Relaxed structures: Pnma Cr3C2(001) on Fd-3m ZrMo2(100)

2 cells of Cr3C2(001) on 1 of ZrMo2(100), with [100] along [011]; the film is strained by −1.2% and −3.9% in the plane and +2.5% along its normal. The learned potential PET-MAD placed the film on the substrate, for up to three pairs of terminations. DFT then relaxed up to 6 Å on each side of the interface, with the rest of the substrate held and the rest of the film rigid, and the same atoms of each slab alone.

The interface (16 C, 24 Cr, 14 Mo and 7 Zr atoms), relaxed in r2SCAN+rVV10:
61
Lattice="5.3648 0 0 0 5.3648 0 0 0 38.4" pbc="T T F"
Zr 0.044 2.687 7.436
Mo 2.69 1.247 8.203
Mo 2.701 4.118 8.204
Zr 0.014 0 9.088
Mo 1.35 2.682 10.02
Mo 4.031 2.682 10.008
Zr 2.687 0 10.948
Mo 0.001 1.332 11.879
Mo 0.001 4.025 11.877
Zr 2.682 2.682 12.828
Mo 1.341 0 13.777
Mo 4.024 0 13.777
Zr 5.364 2.679 14.715
Mo 2.681 1.343 15.675
Mo 2.68 4.018 15.653
Zr 5.363 0.006 16.572
Mo 1.351 2.647 17.559
Mo 4.008 2.647 17.559
Zr 2.679 0.012 18.499
Mo 5.361 4.219 19.103
Mo 5.361 1.354 19.616
Cr 2.678 2.622 20.366
Cr 5.36 3.236 21.196
Cr 1.444 5.115 21.202
Cr 3.911 5.115 21.202
C 1.326 1.792 21.417
C 4.03 1.792 21.417
C 5.36 4.662 22.601
C 2.678 4.655 22.668
Cr 5.36 1.219 22.772
Cr 2.678 1.271 22.778
Cr 1.38 3.28 23.19
Cr 3.975 3.28 23.19
C 1.333 1.128 24.323
C 4.023 1.128 24.322
Cr 5.36 4.936 24.622
Cr 2.678 4.961 24.652
Cr 2.678 2.26 25.213
Cr 5.36 2.27 25.188
C 1.338 3.809 25.524
C 4.018 3.809 25.524
Cr 1.337 0.625 26.657
Cr 4.019 0.625 26.657
Cr 2.678 3.963 27.055
Cr 5.36 3.963 27.055
C 2.677 1.962 27.242
C 5.359 1.962 27.242
C 1.337 4.47 28.451
C 4.019 4.47 28.451
Cr 1.335 2.497 28.64
Cr 4.018 2.497 28.64
Cr 2.678 0.484 28.913
Cr 5.36 0.484 28.913
C 2.678 2.765 30.219
C 5.36 2.765 30.219
Cr 1.336 4.238 30.445
Cr 4.019 4.238 30.445
Cr 1.335 1.469 30.863
Cr 4.017 1.469 30.863
C 2.676 0.11 31.013
C 5.359 0.11 31.013

The slab of Fd-3m ZrMo2(100) alone (14 Mo and 7 Zr atoms), relaxed in r2SCAN+rVV10:
21
Lattice="5.3648 0 0 0 5.3648 0 0 0 25.6" pbc="T T F"
Zr 0.044 2.687 6.876
Mo 2.69 1.247 7.643
Mo 2.701 4.118 7.643
Zr 0.014 0 8.527
Mo 4.031 2.682 9.447
Mo 1.35 2.682 9.459
Zr 2.687 0 10.388
Mo 0.001 1.332 11.318
Mo 0.001 4.025 11.317
Zr 2.682 2.682 12.268
Mo 1.341 0 13.216
Mo 4.024 0 13.216
Zr 5.364 2.683 14.148
Mo 2.681 1.333 15.117
Mo 2.681 4.033 15.116
Zr 5.364 0 16.004
Mo 1.369 2.684 17.024
Mo 3.993 2.684 17.023
Zr 2.682 0.006 17.931
Mo 0.001 4.283 18.739
Mo 5.364 1.093 18.762

The strained slab of Pnma Cr3C2(001) alone (16 C and 24 Cr atoms), relaxed in r2SCAN+rVV10:
40
Lattice="5.3648 0 0 0 5.3648 0 0 0 23.04" pbc="T T F"
Cr 2.676 3.157 6.551
Cr 5.358 3.157 6.552
Cr 1.334 5.178 6.739
Cr 4.016 5.178 6.739
C 1.334 1.807 6.941
C 4.017 1.807 6.941
C 2.675 4.636 8.06
C 5.357 4.636 8.06
Cr 2.676 1.226 8.314
Cr 5.358 1.226 8.314
Cr 1.334 3.276 8.633
Cr 4.017 3.276 8.633
C 1.334 1.064 9.83
C 4.017 1.064 9.83
Cr 2.676 4.882 10.13
Cr 5.358 4.882 10.13
Cr 2.676 2.215 10.701
Cr 5.358 2.215 10.701
C 1.334 3.75 11.014
C 4.017 3.75 11.014
Cr 1.334 0.582 12.15
Cr 4.017 0.582 12.15
Cr 2.675 3.92 12.548
Cr 5.358 3.92 12.548
C 2.675 1.919 12.735
C 5.357 1.919 12.735
C 1.335 4.427 13.944
C 4.017 4.427 13.944
Cr 1.333 2.454 14.134
Cr 4.016 2.454 14.134
Cr 2.676 0.441 14.406
Cr 5.358 0.441 14.406
C 2.675 2.722 15.712
C 5.358 2.722 15.712
Cr 1.334 4.195 15.938
Cr 4.017 4.195 15.938
Cr 1.333 1.426 16.356
Cr 4.015 1.426 16.356
C 2.674 0.067 16.506
C 5.356 0.067 16.506

The interface (16 C, 24 Cr, 14 Mo and 7 Zr atoms), relaxed in r2SCAN+rVV10:
61
Lattice="5.3648 0 0 0 5.3648 0 0 0 38.4" pbc="T T F"
Mo 2.683 1.156 7.495
Mo 2.69 4.184 7.497
Zr 0.006 0.001 8.315
Mo 1.35 2.686 9.188
Mo 4.032 2.683 9.188
Zr 2.689 0.001 10.189
Mo 0.004 1.341 11.071
Mo 0.004 4.02 11.076
Zr 2.685 2.683 12.034
Mo 1.341 0 12.983
Mo 4.024 0 12.983
Zr 0 2.682 13.932
Mo 2.686 1.345 14.878
Mo 2.683 4.033 14.873
Zr 0.014 0.005 15.815
Mo 4.035 2.697 16.732
Mo 1.348 2.686 16.774
Zr 2.706 0.027 17.737
Mo 0.032 1.323 18.689
Mo 0.008 4.054 18.657
Zr 2.723 2.732 19.393
Cr 4.041 0.088 20.452
Cr 4.694 2.785 21.005
Cr 1.17 1.306 21.108
Cr 1.173 4.287 21.08
C 3.211 1.479 21.384
C 3.192 4.074 21.372
C 0.701 2.797 22.462
C 0.707 0.104 22.589
Cr 2.69 0.104 22.741
Cr 2.613 2.784 22.677
Cr 4.694 1.407 23.071
Cr 4.689 4.172 23.061
C 2.522 1.45 24.255
C 2.522 4.123 24.254
Cr 0.968 2.789 24.527
Cr 0.988 0.103 24.564
Cr 3.672 0.104 25.127
Cr 3.677 2.787 25.096
C 5.214 1.446 25.435
C 5.213 4.127 25.437
Cr 2.034 1.446 26.568
Cr 2.034 4.128 26.568
Cr 0.008 0.104 26.966
Cr 0.008 2.787 26.966
C 3.371 0.104 27.153
C 3.371 2.786 27.153
C 0.515 1.446 28.361
C 0.515 4.129 28.361
Cr 3.906 1.445 28.551
Cr 3.906 4.127 28.551
Cr 1.893 0.105 28.823
Cr 1.893 2.787 28.823
C 4.175 0.104 30.13
C 4.175 2.787 30.13
Cr 0.282 1.446 30.355
Cr 0.282 4.128 30.355
Cr 2.878 1.444 30.774
Cr 2.878 4.127 30.774
C 1.519 0.103 30.924
C 1.519 2.786 30.924

The slab of Fd-3m ZrMo2(100) alone (14 Mo and 7 Zr atoms), relaxed in r2SCAN+rVV10:
21
Lattice="5.3648 0 0 0 5.3648 0 0 0 25.6" pbc="T T F"
Mo 2.683 1.156 6.889
Mo 2.69 4.184 6.891
Zr 0.006 0.001 7.709
Mo 1.35 2.686 8.582
Mo 4.032 2.683 8.582
Zr 2.689 0.001 9.583
Mo 0.004 1.341 10.465
Mo 0.004 4.02 10.47
Zr 2.685 2.683 11.428
Mo 1.341 0 12.377
Mo 4.024 0 12.377
Zr 0 2.682 13.326
Mo 2.688 1.348 14.258
Mo 2.688 4.016 14.259
Zr 0.009 0 15.208
Mo 1.357 2.682 16.163
Mo 4.041 2.683 16.154
Zr 2.697 0 17.041
Mo 0.02 1.271 17.969
Mo 0.018 4.092 17.969
Zr 2.738 2.681 18.752

The interface (16 C, 24 Cr, 14 Mo and 7 Zr atoms), relaxed in r2SCAN+rVV10:
61
Lattice="5.3648 0 0 0 5.3648 0 0 0 38.4" pbc="T T F"
Zr 0.044 2.687 7.519
Mo 2.69 1.247 8.286
Mo 2.701 4.118 8.286
Zr 0.014 0 9.171
Mo 1.35 2.682 10.102
Mo 4.031 2.682 10.091
Zr 2.687 0 11.031
Mo 0.001 1.332 11.961
Mo 0.001 4.025 11.96
Zr 2.682 2.682 12.911
Mo 1.341 0 13.859
Mo 4.024 0 13.859
Zr 5.361 2.682 14.79
Mo 2.675 1.332 15.751
Mo 2.675 4.033 15.751
Zr 0.005 0 16.685
Mo 1.329 2.682 17.621
Mo 4.014 2.682 17.588
Zr 2.769 0 18.645
Mo 5.324 1.32 19.494
Mo 5.324 4.044 19.494
C 3.282 1.341 20.602
C 3.283 4.022 20.598
Cr 1.823 2.682 20.855
Cr 1.759 5.364 21.053
Cr 4.389 2.682 21.515
Cr 4.366 5.364 21.521
C 0.566 1.361 21.798
C 0.566 4.002 21.799
Cr 2.782 1.344 23.005
Cr 2.782 4.019 23.006
Cr 0.76 2.681 23.303
Cr 0.748 5.364 23.326
C 4.12 2.681 23.551
C 4.116 5.364 23.555
C 1.294 1.34 24.713
C 1.294 4.023 24.713
Cr 4.676 1.342 24.909
Cr 4.676 4.021 24.909
Cr 2.636 2.682 25.255
Cr 2.642 5.364 25.255
C 4.85 2.681 26.437
C 4.85 5.364 26.437
Cr 1.023 1.34 26.748
Cr 1.023 4.022 26.748
Cr 3.707 1.341 27.311
Cr 3.707 4.024 27.311
C 2.169 2.682 27.61
C 2.169 5.364 27.61
Cr 5.35 2.681 28.784
Cr 5.35 5.363 28.784
Cr 2.025 1.339 29.157
Cr 2.025 4.022 29.157
C 3.985 1.341 29.385
C 3.985 4.023 29.385
C 1.425 2.682 30.459
C 1.425 5.364 30.459
Cr 3.451 0 30.716
Cr 3.451 2.682 30.716
Cr 0.091 1.339 30.908
Cr 0.091 4.021 30.908

The strained slab of Pnma Cr3C2(001) alone (16 C and 24 Cr atoms), relaxed in r2SCAN+rVV10:
40
Lattice="5.3648 0 0 0 5.3648 0 0 0 23.04" pbc="T T F"
C 3.085 1.338 6.537
C 3.085 4.02 6.537
Cr 1.744 2.679 6.706
Cr 1.744 5.361 6.706
Cr 4.332 2.679 7.078
Cr 4.332 5.361 7.078
C 0.431 1.338 7.349
C 0.431 4.02 7.349
Cr 2.748 1.338 8.65
Cr 2.748 4.02 8.65
Cr 0.722 2.679 8.902
Cr 0.722 5.361 8.902
C 4.105 2.679 9.117
C 4.105 5.361 9.117
C 1.251 1.338 10.302
C 1.251 4.02 10.302
Cr 4.624 1.338 10.504
Cr 4.624 4.02 10.504
Cr 2.592 2.679 10.869
Cr 2.592 5.361 10.869
C 4.798 2.679 12.033
C 4.798 5.361 12.033
Cr 0.971 1.337 12.344
Cr 0.971 4.02 12.344
Cr 3.656 1.339 12.907
Cr 3.656 4.021 12.907
C 2.117 2.679 13.206
C 2.117 5.362 13.206
Cr 5.298 2.679 14.38
Cr 5.298 5.361 14.38
Cr 1.973 1.337 14.753
Cr 1.973 4.019 14.753
C 3.934 1.338 14.981
C 3.934 4.02 14.981
C 1.374 2.679 16.055
C 1.374 5.362 16.055
Cr 3.4 2.68 16.312
Cr 3.4 5.362 16.312
Cr 0.04 1.336 16.504
Cr 0.04 4.019 16.504
